Relaxed structures from a DFT study of Rh on Si's site in Si (Fd-3m)

They can include metastable forms and reference structures, such as a clean host or a free molecule. Learned potentials proposed many of the starting structures, and made any amorphous part.

A periodic cell (RhSi255, net moment 1 μB), relaxed in DD-r2SCAN (8.5% exact exchange):
256
Lattice="-10.8755 10.8755 10.8755 10.8755 -10.8755 10.8755 10.8755 10.8755 -10.8755" pbc="T T T"
Si 9.517 9.518 -9.518
Si 10.88 8.162 -8.158
Si 8.158 10.876 -8.157
Si 9.526 6.808 -6.794
Si 6.799 9.518 -6.796
Si 5.443 5.445 -5.436
Si 10.879 5.441 -5.435
Si 8.16 8.161 -5.435
Si 5.44 10.876 -5.435
Si 4.082 4.087 -4.074
Si 9.52 4.082 -4.075
Si 14.955 4.08 -4.074
Si 6.8 6.802 -4.075
Si 12.237 6.799 -4.072
Si 4.08 9.517 -4.076
Si 9.517 9.518 -4.072
Si 6.798 12.237 -4.074
Si 5.439 2.72 -2.719
Si 10.876 2.721 -2.714
Si 2.718 5.441 -2.718
Si 8.157 5.439 -2.716
Si 13.596 5.441 -2.709
Si 5.44 8.158 -2.714
Si 10.877 8.158 -2.711
Si 2.719 10.876 -2.719
Si 8.16 10.878 -2.709
Si 5.435 13.6 -2.721
Si 4.078 1.36 -1.361
Si 9.517 1.357 -1.358
Si 6.797 4.079 -1.358
Si 12.235 4.081 -1.352
Si 4.076 6.799 -1.358
Si 9.516 6.798 -1.354
Si 1.359 9.516 -1.359
Si 6.799 9.517 -1.352
Si 4.077 12.238 -1.361
Si 10.876 -0.001 0.001
Si 2.716 2.717 -0.003
Si 8.154 2.714 -0.001
Si 13.596 2.718 0.001
Si 5.432 5.436 -0.001
Si 10.87 5.441 0.01
Si 2.717 8.157 0.001
Si 8.159 8.152 0.01
Si 0 10.875 0.002
Si 5.436 10.878 0.001
Si 2.718 13.602 -0.007
Si 0.001 16.315 -0.003
Si 1.357 1.357 1.357
Si 6.793 1.355 1.359
Si 12.236 1.358 1.36
Si 17.676 1.359 1.356
Si 4.073 4.075 1.359
Si 9.511 4.071 1.361
Si 14.953 4.077 1.361
Si 1.358 6.792 1.356
Si 6.79 6.792 1.361
Si 12.224 6.804 1.387
Si -1.359 9.514 1.36
Si 4.076 9.518 1.36
Si 9.522 9.506 1.387
Si 1.359 12.24 1.356
Si 6.796 12.235 1.361
Si -1.356 14.957 1.359
Si 4.078 14.957 1.356
Si 1.361 17.675 1.357
Si 5.436 -2.72 2.718
Si 10.871 -2.719 2.718
Si 16.316 -2.716 2.719
Si 2.713 -0.005 2.717
Si 8.153 -0.003 2.719
Si 13.598 0 2.718
Si -0.002 2.717 2.718
Si 5.42 2.702 2.717
Si 10.874 2.715 2.719
Si 16.314 2.718 2.717
Si -2.719 5.436 2.717
Si 2.716 5.435 2.719
Si 8.117 5.399 2.713
Si 13.59 5.435 2.72
Si 0 8.153 2.718
Si 5.433 8.156 2.719
Si -2.716 10.877 2.719
Si 2.718 10.879 2.718
Si 8.154 10.872 2.72
Si 0.002 13.597 2.719
Si 5.437 13.596 2.717
Si -2.703 16.33 2.717
Si 2.719 16.315 2.718
Si 10.813 8.094 2.787
Si 9.513 -4.078 4.079
Si 14.956 -4.075 4.079
Si 1.359 -1.359 4.081
Si 6.794 -1.361 4.08
Si 12.234 -1.359 4.077
Si 4.067 1.349 4.081
Si -1.364 1.364 4.08
Si 9.513 1.356 4.078
Si 14.956 1.359 4.079
Si 1.357 4.076 4.08
Si 6.771 4.053 4.082
Si 12.231 4.075 4.079
Si 9.455 6.737 4.092
Si -1.36 6.794 4.079
Si 4.075 6.795 4.078
Si -4.076 9.519 4.079
Si 1.359 9.516 4.077
Si 6.794 9.513 4.079
Si -1.357 12.237 4.078
Si 4.077 12.238 4.079
Si -4.053 14.979 4.082
Si 1.361 14.957 4.08
Si 10.875 -5.437 5.436
Si 2.721 -2.721 5.441
Si 8.153 -2.72 5.441
Si 13.595 -2.718 5.438
Si -0.003 0.002 5.441
Si 5.433 -0.004 5.441
Si 10.874 -0.001 5.438
Si -2.727 2.726 5.439
Si 2.714 2.715 5.441
Si 8.151 2.712 5.439
Si 13.593 2.718 5.436
Si -0.001 5.435 5.441
Si 5.43 5.432 5.439
Si 10.864 5.426 5.439
Si 8.144 8.146 5.439
Si -2.719 8.157 5.436
Si 2.717 8.156 5.438
Si -5.427 10.886 5.439
Si 0 10.876 5.438
Si 5.436 10.875 5.436
Si -2.713 13.6 5.439
Si 2.719 13.597 5.441
Si 6.795 -4.08 6.802
Si 12.234 -4.077 6.796
Si 4.076 -1.362 6.804
Si 9.514 -1.36 6.799
Si 1.357 1.358 6.804
Si 6.793 1.355 6.801
Si 12.235 1.358 6.796
Si -1.362 4.077 6.802
Si 4.073 4.075 6.801
Si 9.511 4.069 6.801
Si 14.949 4.084 6.792
Si -4.085 6.801 6.792
Si 1.358 6.795 6.799
Si 6.788 6.793 6.801
Si 12.222 6.822 6.763
Si -1.359 9.515 6.796
Si 4.077 9.517 6.796
Si 9.54 9.503 6.763
Si -4.07 12.24 6.801
Si 1.36 12.237 6.799
Si 6.803 12.231 6.792
Si 13.588 5.455 8.134
Si -5.455 8.163 8.134
Si 8.173 10.869 8.134
Si 8.158 -5.443 8.154
Si 5.434 -2.721 8.166
Si 10.875 -2.719 8.157
Si 2.716 -0.002 8.164
Si 8.154 -0.001 8.161
Si -0.003 2.715 8.166
Si 5.436 2.718 8.16
Si 10.875 2.715 8.157
Si -2.725 5.44 8.154
Si 2.717 5.435 8.161
Si 8.154 5.436 8.157
Si -0.001 8.156 8.157
Si 5.434 8.157 8.157
Si 10.872 8.154 8.151
Si -2.716 10.875 8.157
Si 2.718 10.876 8.157
Si 5.442 13.592 8.154
Si 6.797 -6.798 9.516
Si 12.235 -6.808 9.504
Si 4.071 -4.072 9.534
Si 9.516 -4.081 9.514
Si 1.359 -1.359 9.529
Si 6.794 -1.36 9.523
Si -1.353 1.353 9.534
Si 4.077 1.359 9.521
Si 9.517 1.358 9.518
Si -4.079 4.079 9.516
Si 1.358 4.076 9.523
Si 6.796 4.078 9.518
Si 12.234 4.088 9.504
Si -6.803 6.802 9.503
Si -1.363 6.798 9.514
Si 4.076 6.799 9.518
Si 9.515 6.797 9.514
Si -4.089 9.517 9.504
Si 1.359 9.516 9.516
Si 6.807 9.515 9.504
Si 4.081 12.235 9.514
Si 8.16 -8.16 10.868
Si 5.437 -5.438 10.879
Si 10.875 -5.445 10.868
Si 2.71 -2.71 10.903
Si 8.157 -2.721 10.876
Si 0.008 -0.008 10.903
Si 5.435 0.005 10.885
Si -2.719 2.719 10.879
Si 2.723 2.716 10.885
Si 8.161 2.721 10.874
Si -5.442 5.442 10.868
Si -0.003 5.439 10.876
Si 5.439 5.443 10.874
Si -8.159 8.158 10.869
Si -2.727 8.157 10.868
Si 2.718 8.158 10.877
Si 8.158 8.159 10.872
Si -5.44 10.873 10.872
Si 5.445 10.875 10.868
Si 9.515 -6.801 12.232
Si 6.797 -4.078 12.237
Si 6.804 1.364 12.236
Si -1.36 4.079 12.237
Si 4.083 4.085 12.236
Si -4.082 6.797 12.232
Si 1.357 6.799 12.236
Si 6.8 6.802 12.234
Si -6.8 9.514 12.233
Si -1.365 9.515 12.231
Si 4.083 9.517 12.231
Si 4.071 -1.349 12.262
Si 1.369 1.353 12.262
Si 5.44 -2.715 13.595
Si 0.003 2.721 13.595
Si 5.476 2.758 13.589
Si -2.721 5.438 13.593
Si 2.719 5.442 13.595
Si 2.781 0.063 13.661
Rh 1.359 -1.359 14.809
Si 4.045 -4.045 14.942
Si -1.327 1.326 14.942
Si 6.785 -6.785 14.953
Si 4.138 1.42 14.967
Si -4.067 4.066 14.953
Si 1.362 4.081 14.955
Si -6.794 6.793 14.955
Si 2.635 -2.636 16.241
Si 0.082 -0.083 16.241
Si 5.416 -5.417 16.309
Si -2.698 2.698 16.309
Si 2.729 2.73 16.315
Si -5.431 5.43 16.315
Si 4.053 -1.347 17.638
Si 1.371 1.335 17.638
Si -1.356 4.072 17.667
Si 2.721 0.003 19.026
Si 0.006 2.702 19.01
Si 1.359 -1.359 20.382
Si -1.355 1.354 20.379
Si 0.001 -0.002 21.745

A periodic cell (RhSi255, charge -1), relaxed in DD-r2SCAN (8.5% exact exchange):
256
Lattice="-10.8755 10.8755 10.8755 10.8755 -10.8755 10.8755 10.8755 10.8755 -10.8755" pbc="T T T"
Si 9.519 9.518 -9.515
Si 8.157 10.876 -8.156
Si 6.797 9.515 -6.796
Si 12.234 9.51 -6.797
Si 6.798 14.949 -6.798
Si 8.154 8.152 -5.437
Si 13.596 8.151 -5.437
Si 5.438 10.875 -5.436
Si 5.442 16.3 -5.433
Si 14.956 4.089 -4.067
Si 6.792 6.788 -4.082
Si 12.232 6.796 -4.077
Si 4.083 9.514 -4.072
Si 9.517 9.513 -4.078
Si 6.802 12.232 -4.077
Si 4.079 14.943 -4.069
Si 8.158 5.439 -2.717
Si 13.595 5.456 -2.701
Si 5.448 8.155 -2.713
Si 10.882 8.162 -2.715
Si 2.721 10.872 -2.713
Si 8.166 10.878 -2.717
Si 5.442 13.587 -2.714
Si 2.721 16.26 -2.665
Si 6.793 4.075 -1.368
Si 12.232 4.08 -1.361
Si 4.08 6.787 -1.37
Si 9.524 6.799 -1.358
Si 1.356 9.514 -1.356
Si 6.818 9.513 -1.351
Si 4.085 12.227 -1.352
Si 1.357 14.917 -1.323
Si 4.079 17.663 -1.348
Si 0.001 0.003 0.001
Si 5.435 0.002 0.001
Si 16.314 0.001 -0.001
Si 2.721 2.724 -0.001
Si 8.154 2.72 -0.004
Si 13.596 2.72 -0.005
Si 5.448 5.443 -0.002
Si 10.882 5.441 0.006
Si 2.722 8.151 -0.005
Si 8.199 8.175 0.018
Si 5.452 10.872 0.004
Si 2.723 13.571 0.023
Si -0.003 16.305 0.01
Si 2.718 19.029 0.004
Si 4.077 -1.36 1.361
Si 9.519 -1.358 1.361
Si 14.952 -1.358 1.359
Si 1.358 1.366 1.359
Si 6.797 1.36 1.359
Si 12.234 1.36 1.353
Si 17.672 1.36 1.359
Si 4.083 4.084 1.357
Si 9.517 4.079 1.356
Si 14.949 4.08 1.361
Si 1.356 6.8 1.358
Si 6.818 6.806 1.356
Si 12.235 6.803 1.37
Si 4.085 9.513 1.357
Si 9.583 9.535 1.378
Si 1.354 12.224 1.371
Si 6.816 12.231 1.364
Si 4.085 14.946 1.367
Si 1.359 17.667 1.364
Si 5.438 -2.72 2.72
Si 10.877 -2.718 2.722
Si 16.31 -2.718 2.721
Si 2.715 0 2.719
Si 8.157 0 2.719
Si 13.59 0 2.719
Si -0.006 2.727 2.717
Si 5.438 2.72 2.718
Si 10.877 2.718 2.716
Si 16.31 2.718 2.717
Si 2.721 5.443 2.716
Si 8.166 5.439 2.722
Si 13.595 5.439 2.726
Si -0.007 8.161 2.715
Si 5.452 8.16 2.715
Si 2.724 10.876 2.719
Si 8.189 10.876 2.719
Si -0.007 13.59 2.724
Si 5.452 13.591 2.723
Si 2.721 16.308 2.723
Si -0.006 19.024 2.721
Si 10.929 8.169 2.765
Si 9.517 -4.079 4.082
Si 6.797 -1.36 4.079
Si 12.234 -1.36 4.085
Si -1.357 1.358 4.077
Si 4.077 1.36 4.077
Si 9.519 1.358 4.077
Si 14.953 1.358 4.079
Si 1.359 4.084 4.074
Si 6.802 4.08 4.075
Si 12.235 4.075 4.081
Si -1.369 6.802 4.074
Si 4.085 6.805 4.071
Si 9.53 6.8 4.082
Si 14.956 6.784 4.099
Si 1.354 9.527 4.067
Si 6.816 9.52 4.075
Si -1.376 12.232 4.076
Si 4.085 12.238 4.082
Si 1.356 14.951 4.08
Si -1.371 17.661 4.077
Si 8.154 -2.72 5.442
Si 13.596 -2.72 5.443
Si 0.001 -0.003 5.437
Si 5.435 -0.002 5.438
Si 10.87 -0.002 5.446
Si -2.718 2.717 5.433
Si 2.718 2.722 5.434
Si 8.157 2.714 5.436
Si 13.593 2.715 5.442
Si -0.003 5.446 5.428
Si 5.442 5.442 5.431
Si 10.874 5.425 5.449
Si -2.728 8.16 5.435
Si 2.723 8.18 5.415
Si 8.166 8.155 5.44
Si -0.007 10.88 5.433
Si 5.452 10.879 5.434
Si -2.745 13.587 5.431
Si 2.722 13.6 5.443
Si -0.006 16.309 5.439
Si 13.605 8.032 5.563
Si 6.793 -4.075 6.807
Si 12.232 -4.08 6.799
Si 4.074 -1.358 6.799
Si 9.504 -1.358 6.809
Si 1.36 1.362 6.794
Si 6.798 1.359 6.792
Si 12.235 1.355 6.803
Si -1.362 4.082 6.788
Si 4.079 4.088 6.787
Si 9.513 4.069 6.801
Si -4.079 6.795 6.8
Si 1.357 6.834 6.761
Si 6.801 6.799 6.796
Si -6.795 9.496 6.81
Si -1.369 9.52 6.793
Si 4.085 9.524 6.79
Si 9.53 9.513 6.795
Si -4.119 12.218 6.768
Si 1.356 12.237 6.794
Si 6.818 12.238 6.789
Si -1.374 14.947 6.79
Si 12.224 6.717 6.878
Si 13.595 -5.456 8.139
Si -0.002 2.729 8.144
Si 5.442 2.724 8.144
Si 2.721 5.491 8.103
Si -0.003 8.166 8.149
Si -2.741 10.878 8.14
Si -5.446 13.589 8.145
Si 8.158 -5.439 8.156
Si 5.429 -2.713 8.169
Si 10.87 -2.72 8.162
Si 2.72 0.007 8.158
Si 8.135 -0.003 8.173
Si 10.872 2.709 8.165
Si -2.718 5.439 8.156
Si 8.158 5.437 8.158
Si 10.874 8.146 8.17
Si -5.433 8.152 8.17
Si 5.442 8.164 8.153
Si -8.156 10.869 8.156
Si 2.721 10.879 8.151
Si 8.166 10.873 8.156
Si -0.006 13.596 8.152
Si 5.448 13.596 8.151
Si 1.349 4.159 9.436
Si 9.517 -9.513 9.516
Si 6.793 -6.788 9.52
Si 12.232 -6.796 9.515
Si 9.501 -4.071 9.523
Si 1.359 -1.349 9.522
Si 6.756 -1.343 9.546
Si -1.346 1.363 9.519
Si 4.08 1.38 9.504
Si 9.507 1.355 9.521
Si -4.075 4.077 9.518
Si 6.796 4.081 9.514
Si -1.362 6.807 9.513
Si 4.079 6.808 9.507
Si 9.513 6.794 9.526
Si -9.516 9.514 9.52
Si -4.078 9.517 9.522
Si 1.359 9.52 9.511
Si 6.802 9.519 9.515
Si -6.802 12.234 9.514
Si -1.371 12.234 9.505
Si 4.083 12.237 9.51
Si 4.064 -4.043 9.551
Si 2.729 2.843 10.751
Si 8.154 -8.152 10.875
Si 5.429 -5.426 10.881
Si 10.87 -5.433 10.874
Si 2.711 -2.663 10.932
Si 8.131 -2.712 10.883
Si 0.053 0.046 10.888
Si 5.37 0.005 10.922
Si 10.868 -0.005 10.88
Si -2.709 2.721 10.874
Si 8.147 2.716 10.879
Si -5.433 5.433 10.883
Si -0.002 5.45 10.865
Si 5.442 5.451 10.871
Si -2.718 8.161 10.878
Si 2.718 8.161 10.872
Si 8.157 8.159 10.881
Si -0.006 10.878 10.868
Si 1.502 1.48 12.115
Si 9.504 -6.786 12.236
Si 9.499 -1.357 12.238
Si 6.774 1.365 12.23
Si -1.346 4.075 12.232
Si 4.08 4.091 12.215
Si 9.507 4.074 12.239
Si -4.074 6.796 12.238
Si 1.36 6.8 12.233
Si 6.798 6.802 12.236
Si 6.756 -4.049 12.252
Si 3.938 -1.213 12.381
Si 0.053 2.706 13.549
Si 8.135 -5.421 13.592
Si 5.37 -2.672 13.6
Rh 2.428 0 13.594
Si 8.131 0 13.595
Si 5.37 2.672 13.59
Si -2.709 5.436 13.592
Si 2.72 5.437 13.588
Si 8.135 5.421 13.598
Si 3.937 1.213 14.807
Si -1.292 1.341 14.936
Si 6.756 4.048 14.937
Si 1.359 4.072 14.944
Si 6.774 -1.365 14.959
Si -4.058 4.07 14.958
Si -6.792 6.791 14.956
Si 4.074 6.795 14.953
Si 1.501 -1.48 15.075
Si 0.053 -0.046 16.301
Si 5.37 -0.005 16.267
Si -2.677 2.701 16.296
Si 2.711 2.662 16.257
Si -5.427 5.432 16.316
Si 0.007 5.434 16.308
Si 5.429 5.426 16.308
Si 4.064 4.043 17.638
Si 1.359 1.349 17.667
Si -1.351 4.077 17.672
Si 0.007 2.713 19.029

A periodic cell (RhSi255, charge +1), relaxed in r2SCAN:
256
Lattice="-10.8885 10.8885 10.8885 10.8885 -10.8885 10.8885 10.8885 10.8885 -10.8885" pbc="T T T"
Si 9.527 9.528 -9.526
Si 8.166 10.889 -8.166
Si 6.805 9.528 -6.805
Si 12.247 9.526 -6.805
Si 8.164 8.165 -5.446
Si 5.446 10.887 -5.441
Si 9.526 4.083 -4.083
Si 14.972 4.087 -4.079
Si 6.804 6.804 -4.083
Si 12.248 6.805 -4.085
Si 4.082 9.528 -4.083
Si 9.526 9.527 -4.085
Si 6.809 12.251 -4.079
Si 4.083 14.97 -4.082
Si 16.331 2.724 -2.72
Si 8.164 5.443 -2.724
Si 13.605 5.449 -2.717
Si 5.442 8.165 -2.724
Si 10.884 8.163 -2.726
Si 2.722 10.889 -2.722
Si 8.171 10.884 -2.717
Si 5.445 13.609 -2.72
Si 2.726 16.338 -2.727
Si 4.082 1.361 -1.357
Si 14.971 1.36 -1.361
Si 1.36 4.084 -1.359
Si 6.804 4.083 -1.362
Si 12.248 4.081 -1.362
Si 4.084 6.801 -1.365
Si 9.526 6.805 -1.361
Si 1.361 9.528 -1.361
Si 6.803 9.527 -1.362
Si 4.082 12.249 -1.361
Si -0.001 0.001 0.002
Si 5.444 -0.001 0.002
Si 16.335 0.001 -0.003
Si 2.721 2.723 0.002
Si 8.164 2.721 -0.001
Si 13.609 2.72 0
Si -0.002 5.446 0.002
Si 5.442 5.442 -0.001
Si 10.884 5.44 -0.003
Si 16.329 5.445 0.003
Si 2.72 8.164 -0.003
Si 8.161 8.163 -0.003
Si 13.592 8.174 0.007
Si 0.001 10.889 0
Si 5.442 10.888 0
Si 10.895 10.87 0.007
Si 2.723 13.613 -0.003
Si 8.166 13.608 0.003
Si 0.001 16.335 -0.001
Si 4.084 -1.363 1.362
Si 9.527 -1.36 1.361
Si 14.973 -1.361 1.36
Si 1.359 1.363 1.362
Si 6.805 1.361 1.362
Si 12.247 1.361 1.36
Si 17.693 1.36 1.361
Si 4.082 4.083 1.362
Si 9.526 4.081 1.361
Si 14.971 4.08 1.362
Si 1.361 6.805 1.361
Si 6.803 6.805 1.361
Si 12.248 6.796 1.361
Si -1.358 9.528 1.362
Si 4.082 9.526 1.36
Si 9.518 9.527 1.361
Si 6.801 12.249 1.362
Si 1.361 12.251 1.36
Si -1.36 14.972 1.361
Si 4.082 14.972 1.361
Si 1.361 17.694 1.362
Si 5.446 -2.725 2.723
Si 10.887 -2.72 2.723
Si 16.333 -2.72 2.722
Si 2.722 0 2.722
Si 8.166 0 2.722
Si 13.61 0 2.722
Si -0.003 2.725 2.723
Si 5.446 2.725 2.721
Si 10.887 2.72 2.722
Si 16.333 2.72 2.723
Si -2.727 5.449 2.727
Si 2.722 5.444 2.722
Si 8.171 5.449 2.717
Si 13.61 5.439 2.722
Si 0.001 8.166 2.723
Si 5.442 8.166 2.722
Si 10.895 8.174 2.704
Si -2.718 10.889 2.722
Si 2.722 10.889 2.722
Si 8.161 10.889 2.722
Si 0.001 13.611 2.722
Si 5.442 13.611 2.723
Si 2.722 16.333 2.722
Si -0.003 19.052 2.721
Si 4.082 -4.083 4.083
Si 9.526 -4.081 4.084
Si 14.971 -4.08 4.083
Si 6.805 -1.361 4.083
Si 12.247 -1.361 4.085
Si -1.362 1.361 4.083
Si 4.084 1.363 4.083
Si 9.527 1.36 4.083
Si 14.973 1.361 4.085
Si -4.083 4.081 4.084
Si 1.361 4.083 4.083
Si 6.809 4.087 4.084
Si 12.249 4.08 4.083
Si -1.36 6.805 4.084
Si 4.082 6.805 4.083
Si 9.533 6.811 4.088
Si 14.972 6.796 4.084
Si -4.075 9.527 4.084
Si 1.361 9.526 4.085
Si 6.801 9.528 4.083
Si -1.358 12.249 4.083
Si 4.082 12.251 4.085
Si 9.518 12.25 4.084
Si -4.089 14.966 4.088
Si 1.361 14.972 4.083
Si -1.365 17.69 4.084
Si 5.442 -5.442 5.446
Si 10.884 -5.44 5.448
Si 2.721 -2.723 5.443
Si 8.164 -2.721 5.446
Si 13.609 -2.72 5.445
Si -0.001 -0.001 5.443
Si 5.444 0.001 5.443
Si 10.885 0.001 5.447
Si -2.721 2.721 5.446
Si 2.722 2.723 5.443
Si 8.168 2.724 5.443
Si 13.611 2.72 5.445
Si -5.441 5.44 5.448
Si 0.001 5.442 5.446
Si 5.445 5.446 5.443
Si 10.891 5.445 5.441
Si -2.718 8.163 5.448
Si 2.723 8.164 5.447
Si 8.166 8.169 5.441
Si 0.001 10.888 5.445
Si 5.442 10.889 5.445
Si -2.723 13.608 5.441
Si 2.72 13.613 5.447
Si -0.002 16.331 5.443
Si 9.526 -6.805 6.806
Si 6.804 -4.083 6.807
Si 12.248 -4.081 6.806
Si 4.082 -1.361 6.802
Si 9.523 -1.362 6.809
Si 1.361 1.361 6.802
Si 6.805 1.362 6.803
Si 12.249 1.36 6.806
Si -1.361 4.083 6.806
Si 4.083 4.084 6.803
Si 9.527 4.084 6.805
Si -4.083 6.805 6.806
Si 1.36 6.801 6.809
Si 6.806 6.806 6.805
Si 12.244 6.811 6.8
Si -6.805 9.527 6.815
Si -1.36 9.527 6.806
Si 4.082 9.528 6.806
Si 9.533 9.523 6.8
Si 1.361 12.249 6.806
Si -4.089 12.254 6.8
Si 6.803 12.25 6.806
Si -6.801 14.966 6.8
Si 10.884 -8.163 8.171
Si 8.164 -5.443 8.168
Si 13.605 -5.449 8.162
Si 5.441 -2.719 8.167
Si 10.887 -2.721 8.169
Si 2.722 0 8.162
Si 8.161 0.005 8.171
Si 0.002 2.719 8.167
Si 5.447 2.726 8.162
Si 10.889 2.724 8.164
Si -2.721 5.443 8.168
Si 2.726 5.439 8.171
Si 8.167 5.446 8.165
Si -5.441 8.163 8.171
Si 0.001 8.165 8.169
Si 5.445 8.168 8.164
Si 10.891 8.169 8.166
Si -8.167 10.889 8.172
Si -2.727 10.884 8.162
Si 2.722 10.888 8.167
Si 8.171 10.893 8.162
Si -5.448 13.608 8.166
Si -0.002 13.609 8.164
Si 9.526 -9.527 9.53
Si 6.804 -6.804 9.528
Si 4.087 -4.078 9.533
Si 9.526 -4.083 9.528
Si 1.36 -1.362 9.519
Si 6.799 -1.366 9.533
Si -1.356 1.366 9.533
Si 4.083 1.362 9.519
Si 9.529 1.362 9.527
Si -4.083 4.083 9.528
Si 1.356 4.078 9.533
Si 6.805 4.084 9.527
Si 12.248 4.087 9.524
Si -6.805 6.805 9.53
Si -1.361 6.804 9.528
Si 4.083 6.807 9.527
Si 9.527 6.806 9.527
Si -9.528 9.528 9.531
Si -4.083 9.527 9.53
Si 1.361 9.528 9.527
Si 6.809 9.526 9.524
Si -1.366 12.251 9.524
Si 8.164 -8.165 10.89
Si 8.165 -2.719 10.892
Si 5.436 0.018 10.896
Si 2.74 2.715 10.896
Si 8.17 2.726 10.885
Si -5.443 5.442 10.89
Si 0.003 5.444 10.892
Si 5.447 5.449 10.885
Si -8.166 8.166 10.89
Si -2.721 8.165 10.89
Si 2.722 8.168 10.888
Si 8.168 8.168 10.887
Si -0.003 10.887 10.886
Si 9.523 -6.801 12.249
Si 6.799 -4.078 12.245
Si 6.814 1.362 12.249
Si -1.356 4.078 12.245
Si 4.083 4.092 12.249
Si -4.08 6.801 12.249
Si 6.805 6.807 12.249
Si 4.065 -1.343 12.268
Si 1.378 1.343 12.268
Si 1.361 6.809 12.25
Si 5.437 -2.715 13.629
Rh 2.722 0 13.611
Si 0.007 2.715 13.629
Si 5.436 2.715 13.593
Si -2.718 5.439 13.616
Si 2.722 5.449 13.611
Si 8.161 5.44 13.606
Si 1.379 -1.343 14.954
Si 4.065 1.343 14.954
Si -4.086 4.084 14.972
Si 1.36 4.092 14.973
Si 2.74 -2.715 16.326
Si 0.007 0.018 16.326
Si 5.436 -0.018 16.326
Si -2.727 2.726 16.336
Si 2.703 2.715 16.326
Si 5.441 5.444 16.33
Si 1.36 1.362 17.703
